Relaxed structures: Li2O

In Li2O, one O atom in 16 was replaced by P, As or Se. All runs used one cell of 48 atoms, in which the atoms and the lattice relaxed.

P substituting for O in Li2O (Pnma), 1 in 16, spin-polarized, relaxed in HSE06:
48
Lattice="-5.179 0 -6.0206 5.1576 0 -6.0012 5.1683 -6.2847 0.0097" pbc="T T T"
Li -0.013 -0.818 -11.186
Li 2.607 -3.833 -9.935
Li 2.35 -1.089 -9.871
O 3.855 -5.499 -9.607
Li 5.898 -5.499 -9.635
Li 0.61 -2.451 -9.52
O 3.835 -2.342 -9.533
Li 4.435 -3.937 -8.574
Li -0.734 -0.776 -8.584
O 1.35 -3.886 -8.439
O 1.162 -0.858 -8.376
Li 2.733 -5.499 -8.051
Li 2.618 -2.455 -8.034
Li 7.364 -5.499 -7.935
Li 5.157 -5.499 -7.024
Li 5.254 -2.602 -6.902
Li 0.086 -2.112 -6.912
O 3.83 -3.967 -6.676
O -1.338 -0.746 -6.685
Li -3.395 -0.784 -6.555
Li 1.773 -3.93 -6.545
O -1.281 -3.811 -6.509
O 3.888 -0.903 -6.499
Li 1.984 -0.846 -6.456
Li 7.153 -3.867 -6.446
Li 3.104 -5.499 -5.742
O 6.566 -5.499 -5.653
O 1.138 -5.499 -5.583
Li 8.496 -5.499 -5.471
Li 3.372 -2.462 -5.515
Li -1.796 -2.252 -5.524
O 1.324 -2.353 -5.372
O 6.492 -2.361 -5.362
Li 5.221 -4.139 -5.17
Li -0.002 -3.896 -5.175
Li 0.052 -0.575 -5.18
Li 2.361 -3.625 -3.86
Li 2.618 -0.88 -3.924
P 3.855 -5.499 -3.601
O 3.846 -2.372 -3.522
Li 0.621 -2.262 -3.509
Li 6.155 -5.499 -3.33
O 1.173 -3.856 -2.365
O 1.361 -0.827 -2.428
Li 4.525 -3.742 -2.264
Li -0.643 -0.972 -2.274
Li 2.628 -2.259 -2.023
Li 5.032 -5.499 -0.956

P substituting for O in Li2O (Pnma), 1 in 16, spin-polarized, relaxed in PBEsol:
48
Lattice="-5.1918 0 -6.0267 5.1715 0 -6.0084 5.1816 -6.2851 0.0092" pbc="T T T"
Li -0.037 -0.8 -11.174
Li 2.59 -3.834 -9.97
Li 2.356 -1.073 -9.894
O 3.881 -5.499 -9.63
Li 5.946 -5.499 -9.624
O 3.851 -2.343 -9.557
Li 0.621 -2.446 -9.524
Li 4.445 -3.943 -8.587
Li -0.737 -0.77 -8.596
O 1.348 -3.887 -8.443
O 1.169 -0.853 -8.37
Li 2.738 -5.499 -8.062
Li 2.639 -2.453 -8.032
Li 7.448 -5.499 -7.927
Li 5.2 -5.499 -7.04
Li 5.276 -2.586 -6.918
Li 0.095 -2.128 -6.927
O 3.836 -3.961 -6.696
O -1.346 -0.753 -6.706
Li -3.413 -0.785 -6.551
Li 1.769 -3.929 -6.542
O -1.293 -3.819 -6.525
O 3.889 -0.895 -6.516
Li 1.976 -0.847 -6.454
Li 7.157 -3.867 -6.445
Li 3.12 -5.499 -5.752
O 1.143 -5.499 -5.582
O 6.584 -5.499 -5.619
Li 8.527 -5.499 -5.488
Li 3.384 -2.464 -5.527
Li -1.798 -2.25 -5.536
O 1.33 -2.355 -5.368
O 6.512 -2.359 -5.359
Li 5.213 -4.128 -5.161
Li -0.027 -3.914 -5.157
Li 0.032 -0.586 -5.17
Li 2.6 -0.88 -3.953
Li 2.366 -3.64 -3.876
P 3.866 -5.499 -3.617
O 3.861 -2.371 -3.539
Li 0.631 -2.267 -3.507
Li 6.165 -5.499 -3.362
O 1.179 -3.861 -2.352
O 1.358 -0.827 -2.426
Li 4.527 -3.749 -2.282
Li -0.655 -0.965 -2.291
Li 2.649 -2.261 -2.014
Li 5.072 -5.499 -0.984

P substituting for O in Li2O (Pnma), 1 in 16, spin-polarized, relaxed in r2SCAN:
48
Lattice="-5.1898 0 -6.019 5.1672 0 -5.9987 5.1785 -6.2946 0.0102" pbc="T T T"
Li -0.029 -0.811 -11.166
Li 2.601 -3.839 -9.946
Li 2.357 -1.089 -9.866
O 3.871 -5.508 -9.609
Li 5.925 -5.508 -9.623
Li 0.618 -2.449 -9.511
O 3.848 -2.353 -9.534
Li 4.442 -3.949 -8.574
Li -0.736 -0.772 -8.584
O 1.348 -3.892 -8.436
O 1.162 -0.857 -8.362
Li 2.731 -5.508 -8.048
Li 2.641 -2.472 -8.014
Li 7.404 -5.508 -7.918
Li 5.178 -5.508 -7.029
Li 5.271 -2.598 -6.908
Li 0.092 -2.123 -6.918
O 3.83 -3.968 -6.682
O -1.349 -0.753 -6.692
Li 1.767 -3.937 -6.536
O -1.29 -3.821 -6.511
O 3.889 -0.9 -6.501
Li -3.411 -0.784 -6.547
Li 1.98 -0.849 -6.452
Li 7.158 -3.872 -6.442
Li 3.109 -5.508 -5.742
O 1.137 -5.508 -5.583
O 6.577 -5.508 -5.632
Li 8.516 -5.508 -5.474
Li 3.378 -2.465 -5.515
Li -1.801 -2.256 -5.526
O 1.329 -2.358 -5.366
O 6.508 -2.363 -5.356
Li 5.22 -4.138 -5.162
Li -0.018 -3.91 -5.157
Li 0.041 -0.583 -5.172
Li 2.368 -3.632 -3.857
Li 2.612 -0.882 -3.937
P 3.862 -5.508 -3.602
O 3.86 -2.368 -3.525
Li 0.629 -2.272 -3.502
Li 6.166 -5.508 -3.349
O 1.174 -3.864 -2.353
O 1.359 -0.829 -2.427
Li 4.533 -3.75 -2.272
Li -0.646 -0.971 -2.282
Li 2.652 -2.249 -2.005
Li 5.048 -5.508 -0.971

As substituting for O in Li2O (Pnma), 1 in 16, spin-polarized, relaxed in HSE06:
48
Lattice="-5.2082 0 -6.0479 5.2084 0 -6.047 5.2083 -6.3043 0.0004" pbc="T T T"
Li -0.005 -0.85 -11.251
Li 2.625 -3.835 -10.001
Li 2.384 -1.163 -9.852
Li 5.999 -5.516 -9.755
O 3.864 -5.516 -9.692
Li 0.623 -2.464 -9.564
O 3.882 -2.372 -9.579
Li 4.5 -3.98 -8.691
Li -0.708 -0.748 -8.691
O 1.374 -3.877 -8.481
O 1.15 -0.844 -8.446
Li 2.828 -5.516 -8.08
Li 7.348 -5.516 -7.981
Li 2.766 -2.609 -8.018
Li 5.195 -5.516 -7.115
Li 5.323 -2.662 -6.98
Li 0.115 -2.066 -6.981
O 3.843 -3.985 -6.779
O -1.366 -0.744 -6.78
Li 1.738 -3.952 -6.581
Li -3.471 -0.776 -6.582
Li 7.253 -3.858 -6.546
O -1.273 -3.794 -6.539
Li 2.045 -0.871 -6.546
O 3.936 -0.934 -6.539
Li 3.117 -5.516 -5.818
O 6.638 -5.516 -5.816
O 1.119 -5.516 -5.643
Li 8.536 -5.516 -5.507
Li 3.419 -2.499 -5.544
Li -1.79 -2.229 -5.544
O 6.546 -2.396 -5.403
O 1.338 -2.332 -5.403
Li 5.357 -4.176 -5.244
Li -0.005 -3.878 -5.204
Li 0.148 -0.552 -5.244
Li 2.624 -0.893 -3.954
Li 2.383 -3.566 -3.805
As 3.889 -5.516 -3.639
O 3.882 -2.356 -3.532
Li 0.623 -2.264 -3.517
Li 6.207 -5.516 -3.212
O 1.15 -3.885 -2.399
O 1.374 -0.851 -2.434
Li 4.572 -3.724 -2.255
Li -0.636 -1.004 -2.256
Li 2.766 -2.119 -1.971
Li 4.984 -5.516 -0.918

As substituting for O in Li2O (Pnma), 1 in 16, spin-polarized, relaxed in PBEsol:
48
Lattice="-5.2121 0 -6.0576 5.2086 0 -6.0535 5.2103 -6.3043 0.002" pbc="T T T"
Li -0.027 -0.823 -11.239
Li 2.611 -3.841 -10.037
Li 2.372 -1.146 -9.901
O 3.89 -5.516 -9.71
Li 6.026 -5.516 -9.737
Li 0.623 -2.469 -9.576
O 3.881 -2.37 -9.605
Li 4.496 -3.974 -8.685
Li -0.714 -0.754 -8.687
O 1.367 -3.888 -8.489
O 1.164 -0.854 -8.435
Li 2.805 -5.516 -8.102
Li 7.417 -5.516 -7.97
Li 2.733 -2.566 -8.044
Li 5.222 -5.516 -7.125
Li 5.322 -2.629 -6.983
Li 0.112 -2.099 -6.985
O 3.848 -3.978 -6.784
O -1.363 -0.75 -6.786
Li 1.745 -3.948 -6.578
O -1.278 -3.804 -6.552
O 3.932 -0.925 -6.55
Li -3.466 -0.78 -6.58
Li 7.24 -3.856 -6.532
Li 2.029 -0.872 -6.534
Li 3.128 -5.516 -5.829
O 6.644 -5.516 -5.775
O 1.13 -5.516 -5.633
Li 3.424 -2.498 -5.555
Li -1.787 -2.23 -5.557
Li 8.561 -5.516 -5.531
O 6.552 -2.388 -5.394
O 1.342 -2.34 -5.396
Li 5.322 -4.166 -5.239
Li -0.026 -3.905 -5.184
Li 0.112 -0.562 -5.241
Li 2.613 -0.888 -3.982
Li 2.373 -3.582 -3.846
As 3.877 -5.516 -3.655
O 3.883 -2.358 -3.549
Li 0.625 -2.259 -3.521
Li 6.202 -5.516 -3.275
O 1.166 -3.875 -2.379
O 1.368 -0.84 -2.434
Li 4.554 -3.736 -2.272
Li -0.656 -0.992 -2.274
Li 2.734 -2.162 -1.988
Li 5.043 -5.516 -0.955

As substituting for O in Li2O (Pnma), 1 in 16, spin-polarized, relaxed in r2SCAN:
48
Lattice="-5.2133 0 -6.0489 5.2066 0 -6.0421 5.2099 -6.3146 0.0034" pbc="T T T"
Li -0.022 -0.839 -11.231
Li 2.618 -3.843 -10.011
Li 2.377 -1.155 -9.867
O 3.878 -5.525 -9.688
Li 6.001 -5.525 -9.734
Li 0.623 -2.466 -9.559
O 3.881 -2.38 -9.581
Li 4.494 -3.983 -8.673
Li -0.716 -0.753 -8.676
O 1.367 -3.889 -8.48
O 1.153 -0.851 -8.429
Li 2.808 -5.525 -8.082
Li 7.375 -5.525 -7.963
Li 2.747 -2.592 -8.019
Li 5.202 -5.525 -7.109
Li 5.319 -2.646 -6.972
Li 0.109 -2.09 -6.975
O 3.84 -3.987 -6.772
O -1.37 -0.749 -6.775
Li 1.74 -3.957 -6.573
Li -3.47 -0.779 -6.576
Li 7.243 -3.864 -6.531
O -1.278 -3.803 -6.54
Li 2.033 -0.871 -6.535
O 3.932 -0.933 -6.536
Li 3.115 -5.525 -5.813
O 6.64 -5.525 -5.783
O 1.12 -5.525 -5.637
Li 8.55 -5.525 -5.511
Li 3.415 -2.5 -5.544
Li -1.795 -2.236 -5.547
O 6.551 -2.394 -5.391
O 1.341 -2.342 -5.395
Li 5.335 -4.175 -5.232
Li -0.018 -3.897 -5.186
Li 0.125 -0.561 -5.235
Li 2.622 -0.893 -3.965
Li 2.381 -3.581 -3.821
As 3.883 -5.525 -3.636
O 3.885 -2.356 -3.535
Li 0.626 -2.27 -3.513
Li 6.209 -5.525 -3.252
O 1.156 -3.885 -2.383
O 1.371 -0.847 -2.434
Li 4.566 -3.735 -2.264
Li -0.644 -1.001 -2.267
Li 2.75 -2.144 -1.973
Li 5.014 -5.525 -0.94

Se substituting for O in Li2O (Pnma), 1 in 16, relaxed in HSE06:
48
Lattice="-5.1869 0 -5.9923 5.1105 0 -5.9262 5.1487 -6.3611 0.0331" pbc="T T T"
Li -0.111 -0.821 -11.054
Li 2.584 -3.91 -9.83
Li 2.377 -1.139 -9.741
O 3.804 -5.566 -9.506
Li 5.856 -5.566 -9.534
O 3.799 -2.466 -9.44
Li 0.591 -2.443 -9.437
Li 4.395 -4.014 -8.461
Li -0.754 -0.756 -8.494
O 1.285 -3.954 -8.373
O 1.143 -0.869 -8.288
Li 2.619 -5.566 -7.989
Li 2.584 -2.545 -7.936
Li 7.294 -5.566 -7.782
Li 5.08 -5.566 -6.877
Li 0.063 -2.162 -6.876
Li 5.211 -2.609 -6.843
O 3.776 -4.001 -6.579
O -1.373 -0.77 -6.612
Li 1.723 -3.97 -6.455
O -1.318 -3.878 -6.477
Li -3.426 -0.801 -6.488
Li 7.075 -3.912 -6.359
Li 1.926 -0.859 -6.393
O 3.831 -0.893 -6.444
Li 3.039 -5.566 -5.696
O 1.117 -5.566 -5.532
O 6.488 -5.566 -5.521
Li 3.312 -2.451 -5.465
Li -1.837 -2.32 -5.498
Li 8.448 -5.566 -5.414
O 1.287 -2.384 -5.341
O 6.436 -2.387 -5.308
Li 5.133 -4.098 -5.079
Li -0.073 -3.95 -5.094
Li -0.015 -0.673 -5.112
Li 2.622 -0.861 -3.871
Li 2.415 -3.632 -3.782
Se 3.809 -5.566 -3.556
Li 0.629 -2.328 -3.478
O 3.837 -2.304 -3.481
Li 6.148 -5.566 -3.409
O 1.324 -0.817 -2.414
O 1.182 -3.902 -2.329
Li 4.48 -3.759 -2.273
Li -0.669 -1.012 -2.306
Li 2.623 -2.226 -1.977
Li 5.078 -5.566 -0.977

Se substituting for O in Li2O (Pnma), 1 in 16, relaxed in PBEsol:
48
Lattice="-5.1943 0 -6.0197 5.1168 0 -5.9524 5.1555 -6.3799 0.0337" pbc="T T T"
Li -0.108 -0.809 -11.107
Li 2.586 -3.915 -9.871
Li 2.383 -1.131 -9.797
Li 5.876 -5.582 -9.572
O 3.813 -5.582 -9.55
Li 0.586 -2.45 -9.486
O 3.8 -2.467 -9.482
Li 4.404 -4.024 -8.495
Li -0.751 -0.761 -8.529
O 1.287 -3.97 -8.412
O 1.151 -0.874 -8.326
Li 2.617 -5.582 -8.032
Li 2.573 -2.537 -7.984
Li 7.319 -5.582 -7.821
Li 5.084 -5.582 -6.898
Li 5.213 -2.613 -6.862
Li 0.057 -2.172 -6.896
O 3.786 -4.014 -6.6
O -1.37 -0.771 -6.634
Li 1.73 -3.982 -6.489
O -1.32 -3.895 -6.506
O 3.836 -0.89 -6.472
Li -3.426 -0.803 -6.523
Li 7.081 -3.924 -6.387
Li 1.925 -0.861 -6.421
Li 3.045 -5.582 -5.709
O 1.121 -5.582 -5.554
O 6.491 -5.582 -5.541
Li 3.317 -2.454 -5.49
Li -1.838 -2.331 -5.524
Li 8.452 -5.582 -5.431
O 1.291 -2.395 -5.365
O 6.447 -2.39 -5.332
Li 5.131 -4.117 -5.092
Li -0.069 -3.976 -5.121
Li -0.024 -0.668 -5.126
Li 2.625 -0.87 -3.885
Li 2.422 -3.654 -3.811
Se 3.816 -5.582 -3.572
Li 0.625 -2.335 -3.5
O 3.839 -2.318 -3.495
Li 6.151 -5.582 -3.429
O 1.326 -0.815 -2.426
O 1.19 -3.911 -2.34
Li 4.478 -3.776 -2.283
Li -0.678 -1.009 -2.317
Li 2.611 -2.248 -1.998
Li 5.087 -5.582 -0.985

Se substituting for O in Li2O (Pnma), 1 in 16, relaxed in r2SCAN:
48
Lattice="-5.193 0 -6.0035 5.1165 0 -5.9372 5.1548 -6.373 0.0332" pbc="T T T"
Li -0.109 -0.815 -11.074
Li 2.587 -3.915 -9.848
Li 2.381 -1.137 -9.766
O 3.812 -5.576 -9.524
Li 5.868 -5.576 -9.548
O 3.803 -2.472 -9.458
Li 0.59 -2.447 -9.457
Li 4.401 -4.021 -8.475
Li -0.753 -0.759 -8.508
O 1.288 -3.962 -8.389
O 1.147 -0.873 -8.303
Li 2.619 -5.576 -8.006
Li 2.58 -2.541 -7.956
Li 7.31 -5.576 -7.796
Li 5.085 -5.576 -6.887
Li 5.214 -2.61 -6.851
Li 0.06 -2.17 -6.884
O 3.782 -4.008 -6.588
O -1.373 -0.771 -6.621
Li 1.728 -3.977 -6.469
O -1.32 -3.888 -6.489
O 3.835 -0.891 -6.456
Li -3.427 -0.803 -6.503
Li 7.081 -3.92 -6.371
Li 1.926 -0.86 -6.404
Li 3.043 -5.576 -5.703
O 1.12 -5.576 -5.543
O 6.495 -5.576 -5.529
Li 3.316 -2.453 -5.475
Li -1.839 -2.327 -5.508
Li 8.455 -5.576 -5.421
O 1.29 -2.39 -5.351
O 6.445 -2.39 -5.317
Li 5.136 -4.108 -5.084
Li -0.071 -3.965 -5.104
Li -0.019 -0.672 -5.117
Li 2.625 -0.864 -3.878
Li 2.419 -3.643 -3.795
Se 3.815 -5.576 -3.562
Li 0.628 -2.333 -3.487
O 3.841 -2.308 -3.488
Li 6.154 -5.576 -3.418
O 1.326 -0.817 -2.419
O 1.185 -3.907 -2.332
Li 4.483 -3.767 -2.278
Li -0.672 -1.013 -2.312
Li 2.618 -2.239 -1.986
Li 5.085 -5.576 -0.982
